Relaxed surfaces of B2PAs (R3m)

Miller indices refer to the conventional cell with roughly a = 3.3 Å, c = 16.1 Å. A slab's termination, or an adsorbate's site, needn't be the most stable one. Unless it was free, the lattice is the bulk crystal's, which may come from another functional.

A (11-20) slab (7 As, 14 B and 7 P atoms), relaxed in r2SCAN+rVV10:
28
Lattice="5.6992 0 0 -1.9004 5.3741 0 0 0 23.7531" pbc="T T F"
As 3.754 3.296 6.674
P 1.847 0.65 6.898
B -1.749 5.223 7.25
B 1.975 2.53 7.343
B 4.684 2.714 8.526
As 4.629 0.686 8.559
P 0.814 3.376 8.605
B 0.803 5.351 8.617
B 5.648 0.022 10.231
P 1.785 0.668 10.238
As 3.699 3.363 10.205
B 1.743 2.663 10.252
As 4.643 0.679 11.877
B 4.688 2.711 11.877
P 0.828 3.361 11.877
B 0.788 5.358 11.877
B 5.648 0.022 13.522
P 1.785 0.668 13.515
B 1.743 2.663 13.501
As 3.699 3.363 13.548
P 0.814 3.376 15.148
B 0.803 5.351 15.136
As 4.629 0.686 15.195
B 4.684 2.714 15.227
B 1.975 2.53 16.41
B -1.749 5.223 16.503
P 1.847 0.65 16.855
As 3.754 3.296 17.079

A (11-26) slab (8 As, 16 B and 8 P atoms), relaxed in r2SCAN+rVV10 with the first 13 atoms held:
32
Lattice="5.7002 0 0 1.9001 6.3009 0 0 0 24.0872" pbc="T T F"
B 3.8 0.463 10.074
B 4.75 3.706 10.131
P 4.75 5.369 11.15
As 3.8 2.234 11.159
B 1.9 2.846 11.534
B 2.85 5.904 11.478
As 0.95 1.374 12.562
P 1.9 4.509 12.553
B 4.75 1.987 12.938
B 5.7 5.045 12.881
As 3.8 0.515 13.966
P 4.75 3.65 13.956
B 2.85 4.185 14.284
As 6.813 5.251 6.763
P 5.562 1.288 6.946
B 4.004 2.045 7.638
B 5.021 5.42 7.566
P 2.749 0.8 8.344
As 3.825 3.962 8.258
B 1.896 4.612 8.647
B 0.884 1.297 8.698
As 0.948 3.112 9.7
P 1.894 6.214 9.772
B 1.891 1.136 14.314
P 1.818 2.82 15.351
As 2.874 5.949 15.399
B 5.617 3.384 15.711
B 4.779 0.254 15.792
B 2.843 1.775 16.62
B 2.438 0.091 16.713
P 4.693 1.957 16.724
As 5.804 5.082 16.991

A (01-18) slab (7 As, 14 B and 7 P atoms), relaxed in r2SCAN+rVV10 with the first 12 atoms held:
28
Lattice="3.291 0 0 0 9.3078 0 0 0 23.8403" pbc="T T F"
B 0 9.232 10.231
As 1.646 3.45 10.281
B 0 4.641 10.319
P 1.646 8.094 10.266
As 0 1.123 11.926
P 0 5.766 11.911
B 1.646 6.905 11.876
B 1.646 2.313 11.964
B 0 4.577 13.521
P 1.646 3.439 13.557
As 1.646 8.103 13.572
B 0 9.294 13.61
As 1.646 8.078 6.733
P 1.646 3.338 6.945
B 0 9.07 7.324
B 0 4.272 7.357
P 0 1.114 8.644
B 1.646 2.206 8.616
As 0 5.837 8.599
B 1.646 7.019 8.624
P 0 1.199 15.17
B 1.646 2.283 15.152
As 0 5.754 15.262
B 1.646 6.942 15.286
B 0 9.078 16.412
B 0 4.263 16.583
P 1.646 8.162 16.868
As 1.646 3.244 17.119

A (01-15) slab (7 As, 14 B and 7 P atoms), relaxed in r2SCAN+rVV10 with the first 12 atoms held:
28
Lattice="3.291 0 0 1.6455 7.1718 0 0 0 27.9835" pbc="T T F"
B 1.646 3.381 11.211
As 3.291 2.214 11.447
B 3.291 5.942 12.206
P 1.646 4.842 12.502
B 3.291 1.494 13.346
As 1.646 0.326 13.582
B 1.646 4.055 14.342
P 3.291 2.955 14.638
B 3.291 6.778 15.481
As 1.646 5.61 15.717
B 3.291 2.167 16.477
P 1.646 1.067 16.773
As 3.291 5.876 6.942
B 1.645 6.967 7.296
P 3.291 1.454 8.206
B 1.645 2.393 8.256
B 3.291 5.267 9.008
As 1.645 4.103 9.278
B 3.291 0.621 10.121
P 3.291 6.699 10.35
B 1.645 4.864 17.644
As 3.291 3.677 17.903
B 1.645 0.349 18.595
P 1.645 6.443 18.845
B 3.291 2.918 19.883
As 1.645 1.744 20.145
B 1.645 5.329 20.38
P 3.291 4.548 20.998

A (11-23) slab (14 As, 28 B and 14 P atoms), relaxed in r2SCAN+rVV10 with the first 20 atoms held:
56
Lattice="5.7002 0 0 -1.9001 11.239 0 0 0 25.0776" pbc="T T F"
As 0.95 2.151 10.879
As 0 7.771 10.879
B 2.85 1.465 11.089
B 1.9 7.084 11.089
P 1.9 5.219 11.66
P 0.95 10.839 11.66
B 3.8 4.619 11.844
B 2.85 10.238 11.844
As 3.8 2.633 12.452
As 2.85 8.253 12.452
B 0 1.946 12.662
B -0.95 7.566 12.662
P 0 0.082 13.234
P -0.95 5.701 13.234
B 0.95 5.101 13.417
B 0 10.72 13.417
As 0.95 3.115 14.026
As 0 8.735 14.026
B 2.85 2.428 14.236
B 1.9 8.048 14.236
P 3.989 9.728 7.086
As 0.801 0.807 7.482
As -0.092 6.746 7.483
B -0.167 8.782 7.602
B 2.589 0.449 8.219
B 1.668 6.138 8.253
P 1.834 4.239 8.457
P 1.067 9.867 8.551
B 2.936 9.322 8.749
B 3.555 3.708 9.073
As 3.797 1.697 9.228
As 2.892 7.326 9.255
B 0.019 0.972 9.467
B -0.924 6.607 9.46
P 4.779 4.77 10.09
P 3.812 10.377 10.135
B 0.942 4.13 10.299
B -0.006 9.767 10.319
P 2.884 0.562 14.793
P 1.862 6.173 14.789
B 3.772 5.573 14.924
B 2.866 11.204 14.979
As 3.851 3.583 15.633
As 2.866 9.248 15.614
B 0.092 2.884 15.858
B -0.955 8.531 15.856
B 1.68 0.142 16.243
P -0.973 6.641 16.328
P -0.019 1.008 16.43
B 0.866 6.015 16.535
B 1.674 8.784 17.128
B 2.806 4.384 17.157
As 0.87 4.078 17.385
As -0.088 9.714 17.423
B 3.316 6.003 17.453
P 1.835 7.067 17.935
